Relaxed structures from a DFT study of OH adsorbed on fluorinated bixbyite Y2O3(111), with 3.1 bridging F per nm²

They can include metastable forms and reference structures, such as a clean host or a free molecule. Learned potentials proposed many of the starting structures, and made any amorphous part.

A slab (F12HO67Y48, net moment 1 μB), relaxed in r2SCAN+rVV10 with the first 43 atoms held:
128
Lattice="14.9658 0 0 -7.4829 12.9608 0 0 0 26" pbc="T T F"
F 4.047 0.017 5.001
F 12.923 3.493 5
F 5.474 9.456 5.006
F 0.049 6.609 5.212
F -1.782 9.61 5.212
F 1.732 9.696 5.212
O 3.622 6.319 5.573
O -3.82 6.661 5.574
O 0.197 12.935 5.573
O 10.936 0.109 5.799
O 9.258 3.16 5.781
O 2.113 3.43 5.799
O 5.593 3.358 5.781
O 7.597 6.435 5.781
O 9.4 9.412 5.8
Y -1.974 5.538 6.064
Y 3.67 8.479 6.064
Y -1.698 11.896 6.064
Y 3.773 2.04 6.223
Y 7.346 2.067 6.154
Y 11.31 2.242 6.223
Y 9.499 5.325 6.154
Y 5.602 5.561 6.154
Y 7.366 8.671 6.223
Y 0 8.637 6.348
Y 1.764 5.469 6.401
Y -3.626 8.694 6.401
Y 1.86 11.75 6.401
Y 0.272 2.369 6.498
Y -5.563 11.536 6.499
Y 5.291 12.004 6.497
O 1.866 0.789 6.745
O 13.347 1.215 6.743
O 7.237 10.947 6.746
O 5.519 0.789 7.097
O 11.52 4.381 7.097
O -0.263 4.499 7.071
O 5.409 7.783 7.095
O 3.713 10.479 7.072
O -3.451 10.934 7.072
O -1.658 7.551 7.281
O 1.77 7.746 7.28
O -0.112 10.617 7.281
O 7.596 2.317 8.289
O 5.702 5.227 8.283
O 9.154 5.391 8.287
O 11.053 1.954 8.461
O 3.654 2.401 8.458
O 7.742 8.592 8.456
O 2.029 5.131 8.608
O -4.055 8.626 8.614
O 2.022 12.161 8.622
O 0.253 2.149 8.734
O -5.74 11.657 8.735
O 5.483 12.097 8.736
Y 2.121 0.919 9.108
Y 13.104 1.357 9.102
Y 7.228 10.657 9.108
Y 5.641 1.329 9.188
Y 10.984 4.216 9.18
Y 5.813 7.407 9.181
Y 7.467 4.323 9.327
Y 0.011 4.352 9.32
Y -3.718 10.772 9.343
Y 3.709 10.771 9.325
Y 9.163 1.252 9.436
Y 3.975 4.409 9.43
Y 9.307 7.303 9.431
Y 1.884 7.244 9.496
Y -2.158 7.692 9.496
Y 0.263 10.975 9.503
O -0.274 6.52 9.898
O 1.95 9.463 9.899
O -1.691 9.917 9.9
O -2.013 3.49 9.991
O 5.455 9.459 10.009
O -3.433 12.951 10.017
O 11.249 6.194 10.145
O 3.956 6.646 10.14
O 7.271 0.135 10.181
O 5.793 3.217 10.355
O 9.256 3.41 10.371
O 7.364 6.322 10.359
O 1.648 1.067 11.334
O 7.586 10.982 11.334
O 13.181 0.897 11.371
O 3.443 4.201 11.503
O 9.391 7.851 11.508
O 9.679 0.949 11.57
O 0.271 4.207 11.58
O -3.967 10.594 11.593
O 3.679 11.104 11.577
O 1.698 7.255 11.743
O 0.322 10.821 11.742
O -2.056 7.818 11.754
Y -1.672 3.217 12.151
Y -0.329 6.455 12.16
Y 2.021 9.433 12.166
Y 5.566 9.82 12.215
Y -1.729 9.993 12.16
Y -3.835 12.841 12.223
Y -7.472 12.945 12.265
Y 3.66 6.34 12.391
Y 11.12 6.607 12.391
Y 0.116 12.955 12.431
Y 9.258 3.138 12.513
Y 5.421 3.303 12.502
Y 7.582 6.59 12.511
Y 11.334 0.041 12.592
Y 1.978 3.08 12.566
Y 9.173 9.692 12.562
O -2.141 5.211 12.813
O 3.963 8.505 12.81
O -1.871 12.148 12.841
O 7.333 2.223 12.869
O 9.315 5.285 12.904
O 5.707 5.455 12.868
O 11.294 2.349 13.015
O 3.808 1.923 13.055
O 7.238 8.68 13.055
F -0.004 8.642 13.262
F -0.055 2.035 13.402
F 5.741 11.869 13.425
F -5.699 11.971 13.407
F 2.241 5.037 13.713
F -4.252 8.469 13.722
O 1.99 12.379 13.82
H 1.904 12.143 14.746

A slab (F12HO67Y48, net moment 1 μB), relaxed in r2SCAN+rVV10 with the first 43 atoms held:
128
Lattice="14.9658 0 0 -7.4829 12.9608 0 0 0 26" pbc="T T F"
F 4.047 0.017 5.001
F 12.923 3.493 5
F 5.474 9.456 5.006
F 0.049 6.609 5.212
F -1.782 9.61 5.212
F 1.732 9.696 5.212
O 3.622 6.319 5.573
O -3.82 6.661 5.574
O 0.197 12.935 5.573
O 10.936 0.109 5.799
O 9.258 3.16 5.781
O 2.113 3.43 5.799
O 5.593 3.358 5.781
O 7.597 6.435 5.781
O 9.4 9.412 5.8
Y -1.974 5.538 6.064
Y 3.67 8.479 6.064
Y -1.698 11.896 6.064
Y 3.773 2.04 6.223
Y 7.346 2.067 6.154
Y 11.31 2.242 6.223
Y 9.499 5.325 6.154
Y 5.602 5.561 6.154
Y 7.366 8.671 6.223
Y 0 8.637 6.348
Y 1.764 5.469 6.401
Y -3.626 8.694 6.401
Y 1.86 11.75 6.401
Y 0.272 2.369 6.498
Y -5.563 11.536 6.499
Y 5.291 12.004 6.497
O 1.866 0.789 6.745
O 13.347 1.215 6.743
O 7.237 10.947 6.746
O 5.519 0.789 7.097
O 11.52 4.381 7.097
O -0.263 4.499 7.071
O 5.409 7.783 7.095
O 3.713 10.479 7.072
O -3.451 10.934 7.072
O -1.658 7.551 7.281
O 1.77 7.746 7.28
O -0.112 10.617 7.281
O 7.58 2.331 8.286
O 5.693 5.22 8.288
O 9.161 5.407 8.283
O 11.056 1.956 8.457
O 3.653 2.406 8.459
O 7.735 8.591 8.458
O 2.04 5.124 8.623
O -4.055 8.635 8.608
O 2.017 12.154 8.614
O 0.255 2.16 8.737
O -5.746 11.665 8.735
O 5.485 12.099 8.735
Y 2.11 0.93 9.104
Y 13.101 1.368 9.107
Y 7.22 10.661 9.107
Y 5.647 1.333 9.179
Y 10.994 4.22 9.182
Y 5.814 7.407 9.187
Y 7.498 4.328 9.325
Y -0.009 4.361 9.328
Y -3.716 10.771 9.324
Y 3.705 10.789 9.345
Y 9.157 1.243 9.432
Y 3.99 4.391 9.432
Y 9.314 7.311 9.43
Y 1.886 7.243 9.505
Y -2.149 7.706 9.493
Y 0.258 10.973 9.496
O -0.262 6.536 9.896
O 1.955 9.46 9.901
O -1.7 9.934 9.896
O -2.016 3.503 10.012
O 5.452 9.452 10.017
O -3.452 12.959 9.997
O 7.225 0.116 10.145
O 11.259 6.209 10.14
O 3.965 6.586 10.189
O 5.819 3.232 10.368
O 9.279 3.417 10.359
O 7.372 6.33 10.355
O 13.202 0.897 11.335
O 7.585 10.997 11.335
O 1.672 1.106 11.375
O 9.591 0.896 11.51
O 9.398 7.877 11.504
O 3.481 4.067 11.562
O 0.295 4.222 11.587
O -3.979 10.626 11.583
O 3.682 11.095 11.595
O 1.719 7.269 11.743
O -2.045 7.86 11.732
O 0.313 10.817 11.743
Y -1.762 3.228 12.217
Y -0.336 6.5 12.179
Y 2.036 9.457 12.174
Y 5.556 9.855 12.222
Y -1.727 10.015 12.174
Y -3.855 12.799 12.156
Y 7.465 12.957 12.265
Y 7.648 0.013 12.387
Y 3.672 6.376 12.421
Y 11.142 6.621 12.386
Y 9.403 3.094 12.512
Y 5.584 3.366 12.509
Y 7.629 6.611 12.502
Y 11.294 0.163 12.562
Y 1.849 3.12 12.588
Y 9.162 9.707 12.566
O -2.106 5.273 12.812
O 3.978 8.494 12.835
O -1.897 12.207 12.819
O 7.409 2.24 12.906
O 9.351 5.288 12.866
O 5.733 5.491 12.867
O 3.868 2.018 13.029
O 11.382 2.346 13.057
O 7.247 8.698 13.057
F -0.072 2.052 13.426
O -0.008 8.646 13.421
F 5.738 11.907 13.408
F -5.691 11.993 13.403
F 2.229 5.058 13.709
F -4.227 8.507 13.708
F 1.979 12.377 13.715
H -0.006 8.646 14.383

A slab (F12HO67Y48, net moment 1 μB), relaxed in r2SCAN+rVV10 with the first 43 atoms held:
128
Lattice="14.9658 0 0 -7.4829 12.9608 0 0 0 26" pbc="T T F"
F 4.047 0.017 5.001
F 12.923 3.493 5
F 5.474 9.456 5.006
F 0.049 6.609 5.212
F -1.782 9.61 5.212
F 1.732 9.696 5.212
O 3.622 6.319 5.573
O -3.82 6.661 5.574
O 0.197 12.935 5.573
O 10.936 0.109 5.799
O 9.258 3.16 5.781
O 2.113 3.43 5.799
O 5.593 3.358 5.781
O 7.597 6.435 5.781
O 9.4 9.412 5.8
Y -1.974 5.538 6.064
Y 3.67 8.479 6.064
Y -1.698 11.896 6.064
Y 3.773 2.04 6.223
Y 7.346 2.067 6.154
Y 11.31 2.242 6.223
Y 9.499 5.325 6.154
Y 5.602 5.561 6.154
Y 7.366 8.671 6.223
Y 0 8.637 6.348
Y 1.764 5.469 6.401
Y -3.626 8.694 6.401
Y 1.86 11.75 6.401
Y 0.272 2.369 6.498
Y -5.563 11.536 6.499
Y 5.291 12.004 6.497
O 1.866 0.789 6.745
O 13.347 1.215 6.743
O 7.237 10.947 6.746
O 5.519 0.789 7.097
O 11.52 4.381 7.097
O -0.263 4.499 7.071
O 5.409 7.783 7.095
O 3.713 10.479 7.072
O -3.451 10.934 7.072
O -1.658 7.551 7.281
O 1.77 7.746 7.28
O -0.112 10.617 7.281
O 7.581 2.315 8.311
O 5.704 5.229 8.302
O 9.159 5.392 8.307
O 11.037 1.939 8.462
O 3.648 2.427 8.458
O 7.763 8.574 8.458
O 2.028 5.164 8.612
O -4.045 8.615 8.619
O 2.003 12.147 8.613
O 0.253 2.147 8.717
O -5.747 11.671 8.718
O 5.51 12.098 8.711
Y 2.118 0.934 9.096
Y 13.099 1.357 9.093
Y 7.238 10.652 9.092
Y 5.643 1.331 9.195
Y 10.983 4.193 9.192
Y 5.828 7.404 9.185
Y -0.003 4.331 9.289
Y -3.74 10.794 9.299
Y 3.742 10.798 9.29
Y 7.491 4.304 9.374
Y 3.955 4.437 9.429
Y 9.146 1.213 9.482
Y 1.864 7.306 9.514
Y 9.329 7.295 9.46
Y -2.122 7.692 9.51
Y 0.238 10.94 9.505
O -0.241 6.498 9.884
O 1.987 9.525 9.889
O -1.75 9.914 9.879
O 4.031 0.016 10.003
O 12.942 3.477 9.981
O 5.496 9.45 9.983
O 7.215 0.047 10.172
O 11.305 6.201 10.175
O 3.918 6.698 10.167
O 5.751 3.242 10.37
O 9.289 3.375 10.404
O 7.379 6.322 10.387
O 13.209 0.86 11.322
O 1.648 1.099 11.328
O 7.623 10.969 11.326
O 0.268 4.147 11.506
O 3.403 4.273 11.533
O -4.033 10.659 11.523
O 3.832 11.133 11.483
O 9.579 0.789 11.565
O 9.447 7.828 11.557
O 1.613 7.477 11.85
O -1.863 7.822 11.842
O 0.199 10.638 11.825
Y -0.241 6.268 12.115
Y 2.206 9.688 12.137
Y -1.948 10.032 12.111
Y -1.745 3.159 12.18
Y 5.642 9.849 12.187
Y -3.852 12.904 12.21
Y -7.474 12.945 12.252
Y 3.605 6.458 12.395
Y -3.762 6.579 12.405
Y 0.155 12.848 12.439
O 7.214 2.245 12.473
Y 1.911 3.086 12.546
Y 5.292 3.419 12.48
Y 7.629 6.563 12.534
Y 11.333 0.12 12.565
Y 9.409 3.014 12.587
Y 9.187 9.704 12.552
O -2.087 5.199 12.81
O 4.02 8.568 12.812
O -1.922 12.166 12.838
O 9.378 5.244 12.916
O 5.653 5.535 12.903
O 11.409 2.295 13.024
O 3.757 1.987 13.086
O 7.296 8.667 13.064
F -0.053 2.029 13.398
F 5.777 11.881 13.409
F -5.683 11.986 13.4
F 2.124 11.714 13.478
F 1.911 5.199 13.565
F -3.967 8.668 13.583
O 8.482 1.413 14.112
H 7.983 1.633 14.905

A slab (F12O66Y48), relaxed in r2SCAN+rVV10 with the first 43 atoms held:
126
Lattice="14.9658 0 0 -7.4829 12.9608 0 0 0 26" pbc="T T F"
F 4.047 0.017 5.001
F 12.923 3.493 5
F 5.474 9.456 5.006
F 0.049 6.609 5.212
F -1.782 9.61 5.212
F 1.732 9.696 5.212
O 3.622 6.319 5.573
O -3.82 6.661 5.574
O 0.197 12.935 5.573
O 10.936 0.109 5.799
O 9.258 3.16 5.781
O 2.113 3.43 5.799
O 5.593 3.358 5.781
O 7.597 6.435 5.781
O 9.4 9.412 5.8
Y -1.974 5.538 6.064
Y 3.67 8.479 6.064
Y -1.698 11.896 6.064
Y 3.773 2.04 6.223
Y 7.346 2.067 6.154
Y 11.31 2.242 6.223
Y 9.499 5.325 6.154
Y 5.602 5.561 6.154
Y 7.366 8.671 6.223
Y 0 8.637 6.348
Y 1.764 5.469 6.401
Y -3.626 8.694 6.401
Y 1.86 11.75 6.401
Y 0.272 2.369 6.498
Y -5.563 11.536 6.499
Y 5.291 12.004 6.497
O 1.866 0.789 6.745
O 13.347 1.215 6.743
O 7.237 10.947 6.746
O 5.519 0.789 7.097
O 11.52 4.381 7.097
O -0.263 4.499 7.071
O 5.409 7.783 7.095
O 3.713 10.479 7.072
O -3.451 10.934 7.072
O -1.658 7.551 7.281
O 1.77 7.746 7.28
O -0.112 10.617 7.281
O 7.608 2.307 8.298
O 5.725 5.219 8.287
O 9.158 5.38 8.295
O 3.646 2.415 8.449
O 11.044 1.937 8.473
O 7.744 8.595 8.46
O 2.037 5.131 8.607
O -4.053 8.63 8.613
O 2.016 12.153 8.632
O 0.263 2.161 8.722
O -5.744 11.66 8.734
O 5.475 12.103 8.735
Y 2.118 0.923 9.1
Y 13.124 1.382 9.062
Y 7.226 10.66 9.113
Y 5.606 1.356 9.158
Y 10.989 4.205 9.187
Y 5.826 7.406 9.184
Y 0.009 4.356 9.336
Y -3.718 10.777 9.344
Y 3.711 10.775 9.337
Y 7.488 4.309 9.354
Y 3.985 4.421 9.432
Y 9.313 7.298 9.434
Y 9.156 1.229 9.477
Y 1.89 7.231 9.486
Y -2.16 7.694 9.497
Y 0.265 10.958 9.496
O -0.272 6.532 9.887
O 1.942 9.458 9.89
O -1.681 9.929 9.914
O 4.038 0 10.006
O -2.009 3.496 9.998
O 5.451 9.464 10.019
O 7.186 0.113 10.104
O 11.255 6.191 10.141
O 3.968 6.65 10.134
O 5.799 3.215 10.367
O 9.29 3.357 10.395
O 7.375 6.316 10.362
O 13.244 0.893 11.277
O 1.657 1.077 11.326
O 7.585 10.989 11.338
O 3.458 4.215 11.503
O 9.394 7.845 11.509
O 0.294 4.231 11.583
O -3.988 10.591 11.577
O 3.66 11.115 11.619
O 9.53 0.775 11.659
O 1.715 7.244 11.728
O -2.061 7.841 11.742
O 0.354 10.883 11.801
Y 2.03 9.404 12.129
Y -1.7 3.266 12.207
Y -0.331 6.473 12.152
Y 5.553 9.837 12.227
Y -1.741 9.998 12.167
Y -3.873 12.848 12.21
Y 7.426 0.084 12.254
Y -7.44 12.953 12.262
Y 11.49 0.233 12.382
Y 3.675 6.343 12.395
Y 11.131 6.602 12.395
Y 9.374 3.072 12.548
Y 5.436 3.324 12.516
Y 7.607 6.574 12.515
Y 1.984 3.103 12.561
Y 9.168 9.682 12.558
O -2.106 5.268 12.822
O 3.958 8.511 12.821
O -1.937 12.138 12.831
O 7.351 2.246 12.891
O 9.344 5.255 12.88
O 5.716 5.471 12.875
O 3.82 1.929 13.038
O 11.406 2.332 13.018
O 7.233 8.675 13.046
F 0.008 8.647 13.239
F -0.049 2.038 13.386
F 5.727 11.95 13.394
F -5.705 11.973 13.412
F 2.286 5.033 13.732
F -4.246 8.475 13.72
